Relaxed structures: amorphous In18Te69Se13

A learned potential made each cell by melting and quenching, and DFT then relaxed it at 0 K.

A cell of the glass, with its volume free (18 In, 13 Se and 69 Te atoms), relaxed in r2SCAN+rVV10:
100
Lattice="15.1148 0 0 0 15.1148 0 0 0 15.1148" pbc="T T T"
Te 0.584 13.376 0.192
Te 12.835 6.544 0.271
Te 10.529 5.045 0.89
Te 3.751 4.159 1.491
Te 1.915 8.604 1.53
Te 11.637 1.257 1.616
Te 13.395 12.248 1.608
Te 11.522 9.064 1.695
Te 7.594 14.863 1.747
Te 14.539 4.855 1.788
Te 6.39 7.499 1.799
Te 1.587 2.424 1.864
In 5.752 2.154 2.133
In 9.279 7.374 2.099
Te 3.743 14.893 2.546
Se 7.877 3.807 2.567
Te 10.426 11.528 2.78
Te 14.058 0.716 3.059
Te 6.265 10.003 3.072
Se 2.494 6.798 3.397
Te 3.096 10.768 3.648
Te 9.648 0.246 3.872
Te 5.76 13.589 3.985
In 6.528 5.604 4.236
In 0.142 6.126 4.34
Te 4.3 3.809 4.382
Te 11.54 4.63 4.525
Te 0.525 11.676 4.477
Te 1.935 0.55 4.623
In 9.267 2.943 4.633
Se 9.001 6.949 4.721
In 13.518 2.715 4.983
Se 13.346 7.82 4.989
In 3.4 8.502 5.325
Te 10.49 10.302 5.322
In 7.419 8.932 5.48
Te 12.656 13.88 5.53
Se 5.495 7.205 6.155
In 14.884 9.545 6.244
Te 5.734 0.5 6.284
Te 0.133 4.292 6.5
Te 1.519 13.792 6.611
Te 8.329 14.251 6.648
Te 8.007 4.26 6.827
Te 11.9 1.079 6.863
In 12.612 6.137 7.092
Se 1.649 8.02 7.124
Te 10.763 12.428 7.107
Te 4.525 10.733 7.625
Te 7.249 10.62 7.695
Se 10.642 7.901 7.942
Te 2.237 0.959 8.275
Te 6.474 2.446 8.315
Te 13.778 11.15 8.354
Se 11.541 4.169 8.724
Te 4.663 14.897 9.148
Te 13.595 0.967 9.249
Se 14.087 7.179 9.175
Te 7.656 13.652 9.327
Te 3.965 4.161 9.433
Se 7.35 7.324 9.446
In 9.688 5.964 9.585
Te 1.137 10.542 9.624
In 12.291 9.081 9.748
Te 4.004 9.08 9.858
Te 1.786 5.664 10.189
Te 8.304 1.112 10.278
Te 12.126 13.96 10.252
Te 0.909 14.666 10.501
In 13.063 5.247 10.618
Te 10.182 11.012 10.675
In 5.968 5.552 10.864
Se 8.262 4.066 10.975
In 7.818 9.413 10.983
Te 5.432 10.73 11.539
Te 0.161 4.041 11.813
Se 11.036 6.528 11.907
Te 3.318 14.423 12
In 0.09 11.016 12.193
Te 11.695 2.48 12.431
Se 13.319 9.161 12.378
Te 10.26 15.097 12.378
Te 2.249 8.088 12.651
Te 14.294 13.643 12.89
Te 7.693 12.836 13.1
In 9.64 4.641 13.243
Te 4.874 6.637 13.249
In 11.22 10.397 13.354
Te 3.542 3.524 13.529
Te 8.899 8.674 13.677
Te 6.243 2.381 14
Te 2.114 10.574 14.101
Te 2.424 1.005 14.2
Te 13.396 2.133 14.525
Te 7.01 5.08 14.513
Te 5.609 14.101 14.45
Te 1.062 6.537 14.788
Te 8.98 1.391 14.85
Te 11.371 12.778 14.909
Te 7.584 10.734 14.991

A cell of the glass, with its volume free (18 In, 13 Se and 69 Te atoms), relaxed in r2SCAN+rVV10:
100
Lattice="15.119 0 0 0 15.119 0 0 0 15.119" pbc="T T T"
Se 11.969 5.626 0.008
Te 8.143 2.064 0.106
Te 12.354 9.419 0.062
Te 9.004 12.82 0.728
Te 10.267 7.582 1.043
Se 3.036 8.779 1.188
Te 11.067 2.543 1.32
In 14.205 5.611 1.426
Se 14.296 8.479 1.424
In 1.569 12.642 1.354
Te 12.227 13.364 1.49
Se 4.197 12.17 1.62
In 5.373 14.547 1.749
Te 5.465 7.272 1.759
Te 3.189 2.819 1.961
Te 8.486 9.738 1.962
Te 7.994 5.726 2.119
Te 14.727 14.555 2.264
Te 13.539 3.032 2.687
Te 7.992 14.129 3.025
Se 1.104 6.366 3.051
Te 3.213 0.421 3.39
In 9.91 1.25 3.464
Te 6.117 3.028 3.545
In 13.95 9.824 3.644
Se 1.136 11.059 3.609
Te 11.678 11.471 3.558
Te 5.767 10.024 3.697
Te 12.154 5.309 3.966
In 2.412 4.244 4.258
Te 8.303 9.257 4.698
Te 8.226 6.295 4.844
In 15.115 13.141 4.755
Se 11.798 0.322 4.961
Te 8.415 3.047 5.145
In 14.667 5.989 5.208
Te 4.143 6.285 5.461
Te 4.187 13.048 5.586
Te 4.434 2.269 5.747
Te 11.11 7.598 5.697
Se 0.418 3.554 5.752
Te 4.033 10.262 5.867
Te 13.758 8.516 6.202
Te 12.949 12.25 6.294
Te 7.767 0.201 6.587
Te 11.578 3.236 6.778
Te 1.818 13.833 6.805
In 10.521 14.431 6.964
Te 2.072 7.077 7.177
Te 5.377 4.437 7.336
Te 6.987 12.747 7.522
Te 8.288 8.271 7.817
Te 10.043 5.292 7.864
Te 9.571 11.839 8.077
Te 1.764 2.158 8.173
Te 1.221 11.103 8.387
Te 13.303 2.784 8.918
Te 5.795 7.936 8.947
Te 13.969 12.977 8.94
In 1.767 4.843 8.963
Te 6.436 2.157 9.235
Te 14.032 5.49 9.164
Se 11.893 14.928 9.237
Te 9.137 2.977 9.391
Te 4.318 14.332 9.413
Te 11.216 8.83 9.648
Te 5.436 10.624 9.614
Te 0.642 8.668 9.901
Te 2.348 0.789 10.546
In 10.233 13.27 10.476
In 2.814 12.198 10.679
Te 3.572 5.354 11.068
Te 7.693 6.614 11.074
Te 13.535 9.554 11.248
Te 11.853 5.495 11.311
Te 5.039 3.091 11.532
Te 7.811 14.154 11.663
Te 9.675 9.517 11.844
Te 14.951 2.402 11.964
In 6.687 11.471 12.077
Te 0.379 12.735 12.17
Se 3.485 8.636 12.369
Te 8.728 2.747 12.454
Te 12.271 2.533 12.638
Te 11.215 11.812 12.661
In 5.854 7.583 12.945
Se 4.346 12.529 12.895
Te 9.375 5.405 13.061
In 13.131 7.213 13.263
Te 12.146 14.904 13.563
Se 0.292 5.89 14.021
In 9.367 14.909 14.04
Se 6.803 9.78 14.143
Te 2.563 15.072 14.089
In 2.543 7.132 14.329
Te 0.841 11.003 14.267
Te 1.218 2.392 14.43
Te 5.265 0.895 14.505
In 4.027 10.457 14.474
Te 4.944 5.482 14.723

A cell of the glass, with its volume free (18 In, 13 Se and 69 Te atoms), relaxed in r2SCAN+rVV10:
100
Lattice="15.0957 0 0 0 15.0957 0 0 0 15.0957" pbc="T T T"
Te 4.697 13.654 0.092
Te 3.083 5.201 0.179
Te 9.401 10.052 0.524
Te 7.052 3.124 0.624
Te 8.38 0.07 0.76
Te 13.808 5.387 0.773
Se 12.25 12.667 1.024
Te 12.996 7.92 1.53
Te 12.419 1.736 1.636
Te 5.958 11.383 1.699
Te 5.854 7.783 1.761
Te 5.476 5.043 2.112
Te 9.768 5.333 2.144
In 8.589 7.854 2.302
Te 4.851 0.34 2.411
Te 1.396 3.169 2.432
Te 11.096 10.912 2.667
Te 1.55 11.585 3.026
Te 9.277 1.362 3.169
Te 1.828 8.767 3.211
Te 2.299 0.721 3.428
Se 7.595 12.673 3.366
Te 13.274 14.372 3.669
In 4.242 11.82 3.93
Te 14.375 8.159 3.959
Te 2.34 5.044 4.29
Te 11.308 5.662 4.441
Se 9.471 9.017 4.518
Te 6.79 1.788 4.64
Te 9.88 14.015 4.967
Te 13.253 11.902 5.149
Te 13.829 1.536 5.183
In 7.59 10.721 5.175
Se 5.153 9.792 5.349
Se 6.672 6.162 5.445
Te 0.018 5.296 5.805
Se 4.384 13.661 5.78
Te 10.969 2.781 5.956
In 6.984 14.273 6.082
In 9.206 6.357 6.208
Se 4.51 2.371 6.404
Te 3.178 7.239 6.716
Te 10.937 11.876 6.686
Te 1.733 10.974 6.891
In 6.464 3.989 6.998
Se 1.601 0.198 7.289
Te 10.732 0.293 7.347
Te 13.433 8.843 7.545
Se 7.525 12.008 7.476
In 4.698 11.561 7.558
In 5.92 7.484 7.763
In 14.112 0.599 7.948
Te 9.16 3.976 7.885
Te 0.851 3.769 7.986
Te 12.483 6.293 8.086
Te 8.819 8.392 8.15
Te 6.787 0.874 8.518
In 3.84 0.808 8.646
In 3.077 5.316 8.732
In 1.307 13.054 8.712
In 2.223 9.019 8.911
Te 12.458 2.65 9.078
Se 13.918 13.492 9.328
Te 5.789 5.157 9.558
Te 4.99 9.483 9.612
Te 3.869 13.302 9.947
In 14.482 5.639 10.014
Te 10.812 10.892 10.038
In 13.372 9.684 10.222
Te 9.877 6.873 10.337
Te 8.469 14.671 10.316
Se 1.707 6.841 10.508
Te 3.391 2.752 10.713
Te 0.814 10.637 10.961
Te 13.663 3.402 11.493
Te 9.503 2.322 11.823
Se 13.377 7.66 11.9
Te 7.79 7.821 11.961
Te 1.725 1.154 12.212
Te 10.086 12.209 12.302
Te 11.598 0.511 12.391
Te 7.343 11.397 12.517
Te 6.832 14.166 12.543
Te 3.948 11.037 12.555
Te 14.178 13.462 12.696
Te 10.616 4.771 12.881
In 0.725 8.397 12.862
Te 4.524 6.194 13.106
Te 5.623 2.642 13.373
Te 0.554 5.525 13.792
Te 8.087 5.665 13.762
Te 11.32 8.878 13.865
Te 3.511 8.654 14.027
In 13.035 11.19 14.057
Te 3.414 1.146 14.467
Te 14.487 1.909 14.896
Te 0.404 14.425 15.041
Se 0.06 9.894 15.089
Te 2.203 11.552 15.062
In 11.061 14.951 15.071

A cell of the glass, with its volume free (18 In, 13 Se and 69 Te atoms), relaxed in r2SCAN+rVV10:
100
Lattice="15.0913 0 0 0 15.0913 0 0 0 15.0913" pbc="T T T"
In 4.791 14.43 0.166
In 11.958 13.118 0.251
Te 4.681 5.485 0.44
Te 2.304 0.976 0.527
Te 4.769 9.742 0.542
Se 13.932 11.259 0.618
Te 10.323 6.206 0.697
Te 2.735 12.191 0.666
Te 7.29 12.743 0.722
Te 10.807 9.036 1.075
Te 6.918 7.815 1.343
In 13.052 5.941 1.533
Te 13.465 0.152 1.595
Te 0.069 3.88 1.641
In 8.732 1.111 1.869
In 0.247 13.118 2.022
Se 10.72 12.397 2.579
In 1.581 6.341 2.661
Se 14.418 7.979 2.72
Te 8.386 9.785 2.661
Se 7.246 3.148 2.847
In 12.713 10.542 2.912
Se 4 5.079 2.957
Te 7.548 13.86 3.313
Te 2.91 8.953 3.39
Te 4.656 14.565 3.365
Te 1.775 0.409 3.526
Se 10.803 1.514 3.466
In 5.349 7.425 3.83
In 12.174 14.176 4.033
Te 12.156 5.105 4.283
In 5.628 1.863 4.461
Te 6.09 10.395 4.474
Te 14.43 12.188 4.55
Te 14.337 3.477 4.613
Se 11.497 8.986 4.8
In 9.067 2.835 4.943
In 13.7 7.457 5.305
Te 9.074 5.643 5.379
Te 1.111 5.886 5.677
Se 7.6 0.874 6.026
Te 2.762 8.172 6.109
Te 6.492 6.313 6.183
Te 3.453 12.548 6.228
Te 1.514 14.588 6.207
Se 4.31 3.225 6.271
Te 13.494 0.905 6.454
Te 8.003 10.587 6.528
Te 10.788 13.19 6.53
In 11.844 10.538 6.886
Te 14.651 9.973 7.135
Te 11.121 2.12 7.286
In 2.767 1.571 7.724
In 6.194 2.067 7.986
Te 10.114 7.247 7.965
Te 13.01 13.735 8.122
Te 12.601 6.113 8.236
Te 6.156 9.419 8.176
Te 2.759 11.452 8.716
Te 0.885 3.408 8.863
Se 4.631 0.315 8.998
Te 7.7 4.135 9.024
Te 10.32 9.841 9.136
Te 11.761 3.703 9.531
Te 3.163 7.549 9.566
Te 5.371 11.611 9.776
Te 1.021 14.301 9.785
Te 14.436 9.156 9.862
Te 8.089 0.029 10.164
Te 14.548 1.456 10.347
Te 3.242 4.958 10.645
Te 6.475 7.489 10.661
Te 10.972 12.238 11.129
Te 13.855 11.497 11.265
Te 10.142 1.471 11.483
Te 2.283 9.421 11.51
Te 8.1 3.574 11.721
Te 8.043 12.474 11.681
Se 3.846 2.221 11.808
Te 14.038 6.601 11.959
Te 8.804 7.808 11.981
In 6.22 1.05 12.166
Te 11.661 5.359 12.248
In 2.545 14.784 12.152
Te 5.502 5.46 12.419
Se 4.946 13.795 12.607
Te 12.595 14.136 12.648
Te 4.865 10.073 12.863
Te 0.412 1.282 13.385
Te 1.36 12.316 13.359
Te 8.209 10.181 13.486
Te 11.061 10.438 13.61
Te 12.057 2.948 13.784
Te 1.047 4.317 13.953
In 3.825 2.995 14.357
Te 14.291 7.829 14.439
Te 9.134 14.539 14.649
Se 6.199 1.636 14.81
Te 1.995 6.936 14.803
Te 9.63 3.392 15.024

A cell of the glass, with its volume free (18 In, 13 Se and 69 Te atoms), relaxed in r2SCAN+rVV10:
100
Lattice="15.0771 0 0 0 15.0771 0 0 0 15.0771" pbc="T T T"
Te 8.801 12.737 0.167
Te 4.786 13.551 0.227
Te 11.173 2.068 0.317
Se 3.098 7.08 0.382
Te 1.231 12.191 0.354
Se 0.181 4.631 0.594
In 4.921 10.638 0.561
In 5.707 6.804 0.848
Te 7.147 14.842 0.997
Te 6.973 4.333 1.12
In 1.657 2.53 1.367
Te 11.561 5.308 1.48
Te 0.543 9.777 1.559
Te 12.902 13.407 1.906
Te 10.082 9.499 2.729
Te 9.007 2.155 2.873
Se 3.485 3.859 2.914
In 3.02 6.433 2.949
Te 7.975 11.323 2.963
Te 12.682 7.399 3.056
Te 3.905 10.167 3.124
Te 2.891 12.848 3.288
Se 5.428 7.553 3.386
Se 1.476 0.871 3.481
In 12.114 11.283 3.515
Te 12.774 2.671 3.581
In 14.029 0.126 3.684
Te 4.982 0.797 3.814
Te 6.296 5.024 4.319
Te 10.027 14.904 4.282
Te 14.806 4.675 4.538
Te 9.068 6.095 4.831
Te 7.17 2.346 4.932
Te 1.338 7.138 5.035
Te 14.112 10.009 5.024
Te 5.866 13.398 5.034
In 2.062 3.145 5.057
Te 6.887 10.425 5.513
Te 11.878 6.564 5.586
Te 1.424 12.249 5.572
Te 11.024 12.541 5.893
In 11.563 1.682 6.094
Te 4.122 1.754 6.515
Te 9.438 3.966 6.544
Te 13.671 14.519 6.516
Te 7.896 14.568 6.599
Te 3.64 9.551 6.9
Te 2.636 5.443 7.054
In 8.956 11.112 7.206
In 12.615 9.354 7.358
Te 13.444 3.374 7.742
Te 2.608 13.922 7.66
Te 0.322 1.236 7.802
Te 4.822 7.311 7.946
Se 10.074 8.831 8.067
Te 6.567 3.785 8.225
Se 10.175 0.96 8.379
Te 1.28 9.749 8.402
Te 13.808 7.088 8.717
In 11.532 13.662 8.77
Te 6.032 14.901 8.796
Te 3.838 3.46 9.047
Se 12.875 11.288 9.328
Se 9.165 12.5 9.476
Te 10.455 5.102 9.668
Te 5.608 11.603 9.683
Te 1.82 12.159 9.726
In 11.878 2.414 9.939
Te 6.806 9.156 10.101
In 10.553 10.355 10.197
Te 7.808 5.347 10.254
Te 2.788 7.58 10.434
Te 13.405 15.025 10.638
Te 7.655 0.331 10.974
Te 13.967 8.595 11.037
Te 1.091 3.639 11.266
Te 3.463 14.677 11.282
Te 13.484 4.169 11.882
Te 4.568 5.984 11.993
Te 5.826 1.883 12.417
Te 11.386 14.18 12.379
In 5.192 12.575 12.469
In 5.508 8.627 12.563
Te 1.007 7.769 12.675
Te 9.762 9.435 12.715
In 2.009 1.377 12.862
Te 10.049 1.533 12.899
Te 11.45 7.219 12.859
Te 0.125 11.84 12.928
Se 7.902 12.204 12.91
Se 3.717 10.424 13.234
Te 7.532 3.965 13.338
In 2.175 5.07 13.797
Te 12.686 11.208 13.843
In 13.658 2.951 14.431
Se 3.547 2.807 14.497
Te 0.072 0.564 14.692
Se 6.866 8.92 14.874
Te 9.671 6.436 14.954
Te 13.504 8.786 14.989

A cell of the glass, with its volume free (18 In, 13 Se and 69 Te atoms), relaxed in r2SCAN+rVV10:
100
Lattice="15.0882 0 0 0 15.0882 0 0 0 15.0882" pbc="T T T"
In 11.374 14.661 0.205
Te 5.089 13.587 0.48
Te 7.564 2.463 0.596
Te 3.17 7.903 0.722
Te 12.397 6.324 0.885
Te 15.053 9.612 0.923
Te 10.331 4.353 0.992
Te 15.038 2.168 1.128
Te 8.448 8.142 1.532
Te 4.29 3.791 1.745
Te 6.594 5.943 1.752
Te 9.736 13.37 2.01
Te 13.68 11.68 2.249
Te 12.954 0.674 2.34
Te 14.784 5.212 2.253
In 8.102 0.485 2.481
Te 5.517 9.722 2.529
Te 3.444 0.875 2.664
Te 11.213 10.102 3.086
In 11.339 2.888 3.194
Te 5.694 14.184 3.273
Te 12.652 7.821 3.415
Te 2.992 10.401 3.62
Te 2.378 4.383 3.692
Te 1.574 14.182 3.702
In 8.047 4.459 3.753
Te 2.544 7.255 3.85
Te 7.275 11.339 3.982
In 5.37 7.075 4.27
Se 9.061 2.058 4.358
Te 8.751 8.594 4.465
Te 14.808 11.35 4.883
Te 9.817 6.077 5.323
Te 12.614 4.042 5.394
Se 5.948 4.651 5.4
Te 14.562 2.018 5.736
Te 8.735 13.398 5.868
Te 13.547 9.187 6.115
Te 3.953 11.391 6.09
Te 11.381 14.171 6.324
Te 3.518 1.984 6.465
Te 1.93 14.894 6.477
Te 6.545 8.549 6.622
Te 6.026 0.804 6.716
Te 0.451 6.102 6.687
Te 11.043 9.961 7.191
In 7.506 5.877 7.289
Se 9.428 3.098 7.592
Te 1.97 10.36 7.69
Te 2.885 5.865 7.874
In 12.437 12.161 8.349
In 10.454 0.776 8.356
In 14.261 1.427 8.425
In 7.736 12.959 8.495
Te 4.968 13.513 8.593
Se 14.593 13.834 8.748
Te 13.736 5.71 8.79
In 7.191 2.331 9.056
Se 5.755 4.689 9.056
Te 8.511 10.349 9.219
Se 9.203 6.555 9.313
Te 2.936 8.259 9.367
Te 5.723 9.05 9.447
Te 14.216 9.947 9.404
Se 1.018 2.904 9.704
In 10.476 4.14 9.855
Se 8.515 15.024 9.883
Se 12.206 1.767 9.975
Se 11.329 12.977 10.627
Te 4.923 0.944 10.793
Te 4.515 11.598 10.849
Te 2.066 0.949 11.037
In 7.394 5.572 10.96
Te 11.941 8.46 10.994
In 13.842 13.383 11.31
Se 8.477 3.221 11.374
In 14.77 4.912 11.382
In 10.186 10.784 11.596
Te 0.29 11.053 11.722
Te 3.584 4.685 12.078
Te 12.083 4.527 12.237
Te 7.673 12.494 12.455
Te 14.278 0.667 12.691
Se 0.276 7.253 12.741
Te 3.536 13.485 12.755
Te 10.421 6.857 12.906
Te 5.256 2.711 12.973
Te 5.972 6.868 13.02
Te 10.402 0.896 13.118
In 13.626 9.278 13.294
Te 3.721 9.458 13.444
Te 1.42 3.704 13.596
Te 8.104 8.619 13.594
Te 7.801 0.292 13.843
Te 11.196 10.683 14.338
Te 2.161 11.573 14.439
Se 12.906 12.611 14.449
Te 6.718 11.438 14.776
Te 0.746 14.883 14.843
In 1.089 6.144 15.004
